Relaxed structures: F-43m AlP(110) on R-3 BaSnF6(11-20)

6 cells of AlP(110) on 4 of BaSnF6(11-20), with [001] along [1-10-4]; the film is strained by +0.8% and −3.1% in the plane and +1.2% along its normal. The learned potential PET-MAD placed the film on the substrate, for up to three pairs of terminations. DFT then relaxed up to 6 Å on each side of the interface, with the rest of the substrate held and the rest of the film rigid, and the same atoms of each slab alone.

The interface (60 Al, 20 Ba, 120 F, 60 P and 20 Sn atoms), relaxed in r2SCAN+rVV10:
280
Lattice="8.5382 6.3382 0 -10.9806 6.3382 0 0 0 50.4" pbc="T T F"
F 0.851 2.129 6.525
F -5.25 8.467 6.525
F -0.37 8.467 6.525
F 4.509 8.467 6.525
F -6.449 3.863 6.833
F -1.569 3.863 6.833
F 3.311 3.863 6.833
F -2.79 10.201 6.833
F -3.837 4.99 7.512
F 1.042 4.99 7.512
F 5.922 4.99 7.512
F -0.179 11.329 7.512
Sn -3.077 3.184 7.875
Sn 1.802 3.184 7.875
Sn -4.298 9.522 7.875
Sn 0.581 9.522 7.875
Ba -6.084 6.325 8.097
Ba -1.204 6.325 8.097
Ba 3.676 6.325 8.097
Ba -2.425 12.664 8.097
F -2.262 1.412 8.313
F -8.363 7.75 8.313
F -3.484 7.75 8.313
F 1.396 7.75 8.313
F -4.569 2.666 9.084
F 0.311 2.666 9.084
F -5.79 9.004 9.084
F -0.91 9.004 9.084
F -2.153 4.037 9.435
F 2.727 4.037 9.435
F -3.374 10.375 9.435
F 1.505 10.375 9.435
F -9.478 5.479 10.195
F -4.598 5.479 10.195
F 0.281 5.479 10.195
F 5.161 5.479 10.195
F -0.87 0.502 10.616
F -6.971 6.84 10.616
F -2.091 6.84 10.616
F 2.789 6.84 10.616
F 1.764 1.794 11.266
F -4.337 8.132 11.266
F 0.543 8.132 11.266
F 5.422 8.132 11.266
Ba -0.621 3.169 11.631
Ba 4.259 3.169 11.631
Ba -1.842 9.507 11.631
Ba 3.038 9.507 11.631
Sn -8.54 6.334 11.712
Sn -3.66 6.334 11.712
Sn 1.22 6.334 11.712
Sn 6.1 6.334 11.712
F -2.982 4.525 12.112
F 1.898 4.525 12.112
F -4.203 10.863 12.112
F 0.676 10.863 12.112
F -5.235 5.825 12.784
F -0.356 5.825 12.784
F 4.524 5.825 12.784
F -1.577 12.163 12.784
F -1.488 0.873 13.199
F -7.589 7.211 13.199
F -2.71 7.211 13.199
F 2.17 7.211 13.199
F 0.878 2.297 13.855
F -5.223 8.635 13.855
F -0.343 8.635 13.855
F 4.536 8.635 13.855
F -6.356 3.682 14.27
F -1.476 3.682 14.27
F 3.403 3.682 14.27
F -2.698 10.02 14.27
F -8.609 4.983 14.942
F -3.729 4.983 14.942
F 1.15 4.983 14.942
F 6.03 4.983 14.942
Ba 0 0 15.357
Sn -3.05 3.169 15.357
Sn 1.829 3.169 15.357
Ba -6.101 6.338 15.357
Ba -1.221 6.338 15.357
Ba 3.658 6.338 15.357
Sn -4.272 9.507 15.357
Sn 0.608 9.507 15.357
F -8.472 7.694 15.772
F -3.593 7.694 15.772
F 1.287 7.694 15.772
F 6.167 7.694 15.772
F 0.255 2.656 16.444
F -5.846 8.994 16.444
F -0.966 8.994 16.444
F 3.914 8.994 16.444
F -6.979 4.042 16.859
F -2.099 4.042 16.859
F 2.781 4.042 16.859
F -3.32 10.38 16.859
F -4.612 5.466 17.515
F 0.267 5.466 17.515
F 5.147 5.466 17.515
F -0.954 11.804 17.515
F -0.866 0.513 17.93
F -6.967 6.851 17.93
F -2.087 6.851 17.93
F 2.793 6.851 17.93
F -3.119 1.814 18.602
F 1.761 1.814 18.602
F -4.34 8.152 18.602
F 0.54 8.152 18.602
Ba -5.46 3.151 19.021
Ba -0.602 3.17 18.978
Sn -3.662 6.344 18.996
Sn 1.218 6.341 19.008
Sn 6.105 6.337 19.014
Sn -8.539 6.352 18.994
Ba -1.848 9.511 19.013
Ba -6.682 9.521 19.231
F -2.998 4.545 19.392
F -7.791 4.572 19.495
F 1.975 4.594 19.45
F -4.145 10.885 19.464
F -5.241 5.796 20.041
F -0.322 5.871 20.141
F 4.57 5.828 20.151
F -1.486 12.064 20.152
F -7.567 7.259 20.442
F 7.075 7.149 20.513
F -2.722 7.267 20.477
F 2.1 7.259 20.523
F 0.981 2.552 20.915
F -1.598 3.556 21.336
F 4.308 8.715 21.342
F -5.299 8.86 21.473
F 3.229 3.79 21.87
F -3.837 4.876 22.258
F -0.367 8.807 22.253
Ba -6.252 6.172 22.473
F -3.04 9.898 22.589
Sn 1.629 2.995 22.712
Sn -2.965 3.149 22.677
F 1.01 4.873 22.725
Ba 3.435 6.356 22.696
Ba -1.479 6.493 22.734
F 2.212 9.706 22.677
F -8.744 7.462 22.759
Ba -2.494 12.397 22.779
F 5.622 4.86 22.937
F 5.9 7.598 22.995
F -3.953 7.477 23.224
F 0.043 11.157 23.228
F -0.077 2.273 23.306
Sn -4.794 9.315 23.421
F -6.559 8.46 23.692
F -1.854 4.212 23.836
F 0.977 7.341 23.845
Sn 0.662 9.358 23.905
F -4.119 2.953 24.403
F 2.335 3.29 24.605
F -1.323 9.143 24.763
F -5.807 6.122 24.931
F 7.237 6.405 24.91
P 4.027 6.443 25.92
P -9.044 6.52 25.92
P -4.44 9.765 25.917
P -2.458 6.46 25.975
P -0.352 3.265 26.1
Al 3.988 8.756 26.089
P 1.797 9.75 26.114
Al 1.812 2.499 26.213
Al -6.865 5.823 26.24
Al 6.267 5.817 26.174
Al -2.314 8.754 26.218
Al -0.499 5.461 26.619
Al -5.679 8.904 27.908
P -3.495 3.365 27.986
P 3.112 3.389 27.967
Al -3.457 5.74 27.97
Al -9.937 5.826 27.961
Al 3.115 5.753 27.968
Al -1.262 2.556 28.075
P 0.901 6.549 28.095
P 7.342 6.531 28.119
P -5.652 6.561 28.082
Al 0.74 8.89 28.09
P -1.401 9.773 28.094
P -4.669 9.691 29.935
Al 2.057 2.588 29.966
P -0.171 3.371 30.013
Al -0.209 5.729 30.029
Al 6.288 5.718 30.027
Al -6.732 5.769 30.017
P -2.419 6.524 29.971
P 4.091 6.539 29.984
P -8.929 6.561 29.985
Al -2.461 8.896 30.01
Al 4.056 8.906 29.986
P 1.859 9.734 29.988
P -3.425 3.379 31.95
P 3.081 3.379 31.95
P -5.662 6.548 31.95
P 0.844 6.548 31.95
P 7.35 6.548 31.95
P -1.393 9.717 31.95
Al -1.223 2.577 31.95
Al -3.46 5.746 31.95
Al 3.046 5.746 31.95
Al -5.697 8.915 31.95
Al 0.809 8.915 31.95
Al -1.428 12.084 31.95
Al 2.03 2.577 33.904
P -0.172 3.379 33.904
Al -6.713 5.746 33.904
Al -0.207 5.746 33.904
Al 6.299 5.746 33.904
P -8.915 6.548 33.904
P -2.409 6.548 33.904
P 4.097 6.548 33.904
Al -2.444 8.915 33.904
Al 4.062 8.915 33.904
P -4.646 9.717 33.904
P 1.86 9.717 33.904
Al -1.223 2.577 35.858
P -3.425 3.379 35.858
P 3.081 3.379 35.858
Al -3.46 5.746 35.858
Al 3.046 5.746 35.858
P -5.662 6.548 35.858
P 0.844 6.548 35.858
P 7.35 6.548 35.858
Al -5.697 8.915 35.858
Al 0.809 8.915 35.858
P -1.393 9.717 35.858
Al -1.428 12.084 35.858
Al 2.03 2.577 37.812
P -0.172 3.379 37.812
Al -6.713 5.746 37.812
Al -0.207 5.746 37.812
Al 6.299 5.746 37.812
P -8.915 6.548 37.812
P -2.409 6.548 37.812
P 4.097 6.548 37.812
Al -2.444 8.915 37.812
Al 4.062 8.915 37.812
P -4.646 9.717 37.812
P 1.86 9.717 37.812
Al -1.233 2.565 39.738
Al -3.471 5.734 39.738
Al 3.036 5.734 39.738
Al -5.708 8.903 39.738
Al 0.798 8.903 39.738
Al -1.439 12.072 39.738
P -3.442 3.364 39.783
P 3.064 3.364 39.783
P -5.679 6.533 39.783
P 0.827 6.533 39.783
P 7.333 6.533 39.783
P -1.41 9.702 39.783
P -0.17 3.379 41.692
P -8.913 6.548 41.692
P -2.407 6.548 41.692
P 4.099 6.548 41.692
P -4.644 9.717 41.692
P 1.862 9.717 41.692
Al 2.035 2.579 41.798
Al -6.709 5.748 41.798
Al -0.202 5.748 41.798
Al 6.304 5.748 41.798
Al -2.439 8.917 41.798
Al 4.067 8.917 41.798
Al -1.546 2.336 43.248
Al -3.783 5.505 43.248
Al 2.723 5.505 43.248
Al -6.02 8.674 43.248
Al 0.486 8.674 43.248
Al -1.751 11.843 43.248
P -3.551 3.286 43.859
P 2.956 3.286 43.859
P -5.788 6.455 43.859
P 0.718 6.455 43.859
P 7.225 6.455 43.859
P -1.519 9.624 43.859

The strained slab of F-43m AlP(110) alone (60 Al and 60 P atoms), relaxed in r2SCAN+rVV10:
120
Lattice="8.5382 6.3382 0 -10.9806 6.3382 0 0 0 32" pbc="T T F"
P -0.293 3.293 7.009
P -9.036 6.462 7.009
P -2.531 6.462 7.008
P 3.976 6.462 7.008
P -4.767 9.631 7.008
P 1.739 9.631 7.008
Al 1.721 2.347 7.614
Al -7.022 5.516 7.613
Al -0.517 5.517 7.613
Al 5.99 5.516 7.613
Al -2.753 8.686 7.613
Al 3.753 8.685 7.613
Al -1.209 2.59 9.069
Al -9.953 5.76 9.069
Al -3.447 5.76 9.069
Al 3.06 5.759 9.069
Al -5.684 8.929 9.069
Al 0.822 8.928 9.069
P -3.417 3.389 9.175
P 3.089 3.389 9.175
P -5.654 6.559 9.175
P 0.852 6.559 9.175
P 7.358 6.559 9.175
P -1.385 9.728 9.175
Al 2.027 2.571 11.133
P -0.186 3.369 11.088
Al -6.716 5.74 11.133
Al -0.21 5.74 11.133
Al 6.297 5.74 11.133
P -8.929 6.537 11.088
P -2.423 6.537 11.088
P 4.084 6.537 11.088
Al -2.447 8.909 11.133
Al 4.059 8.909 11.133
P -4.66 9.706 11.088
P 1.847 9.706 11.088
Al -1.216 2.582 13.067
P -3.418 3.385 13.067
P 3.088 3.385 13.067
Al -9.959 5.751 13.067
Al -3.453 5.751 13.067
Al 3.053 5.751 13.067
P -5.655 6.554 13.067
P 0.851 6.554 13.067
P 7.357 6.554 13.067
Al -5.69 8.921 13.067
Al 0.816 8.921 13.067
P -1.386 9.723 13.067
Al -4.469 2.582 15.021
Al 2.037 2.582 15.021
P -0.165 3.385 15.021
Al -6.706 5.751 15.021
Al -0.2 5.751 15.021
Al 6.306 5.751 15.021
P -8.908 6.554 15.021
P -2.402 6.554 15.021
P 4.104 6.554 15.021
Al -2.437 8.921 15.021
P -4.639 9.723 15.021
P 1.867 9.723 15.021
Al -1.216 2.582 16.976
P -3.418 3.385 16.975
P 3.088 3.385 16.975
Al -9.959 5.751 16.976
Al -3.453 5.751 16.976
Al 3.053 5.751 16.976
P -5.655 6.554 16.975
P 0.851 6.554 16.975
P 7.357 6.554 16.975
Al -5.69 8.921 16.976
Al 0.816 8.921 16.976
P -1.386 9.723 16.975
Al -4.469 2.582 18.93
Al 2.037 2.582 18.93
P -0.165 3.385 18.929
Al -6.706 5.751 18.93
Al -0.2 5.751 18.93
Al 6.306 5.751 18.93
P -8.908 6.554 18.929
P -2.402 6.554 18.929
P 4.104 6.554 18.929
Al -2.437 8.921 18.93
P -4.639 9.723 18.929
P 1.867 9.723 18.929
Al -1.226 2.571 20.855
P -3.435 3.369 20.9
P 3.071 3.369 20.9
Al -3.464 5.74 20.855
Al 3.043 5.74 20.855
P -5.673 6.538 20.9
P 0.834 6.538 20.9
P 7.34 6.538 20.9
Al -5.701 8.909 20.855
Al 0.805 8.909 20.855
P -1.403 9.707 20.9
Al -1.432 12.078 20.855
P -0.163 3.385 22.809
P -8.906 6.554 22.809
P -2.4 6.554 22.809
P 4.106 6.554 22.809
P -4.637 9.723 22.809
P 1.869 9.723 22.809
Al -4.465 2.584 22.916
Al 2.042 2.584 22.916
Al -6.702 5.753 22.916
Al -0.195 5.753 22.916
Al 6.311 5.753 22.916
Al -2.433 8.922 22.916
Al -1.539 2.341 24.365
Al -3.776 5.51 24.365
Al 2.73 5.51 24.365
Al -6.013 8.68 24.365
Al 0.493 8.68 24.365
Al -1.744 11.849 24.365
P -3.544 3.292 24.976
P 2.963 3.292 24.976
P -5.781 6.461 24.976
P 0.725 6.461 24.976
P 7.232 6.461 24.976
P -1.512 9.63 24.976
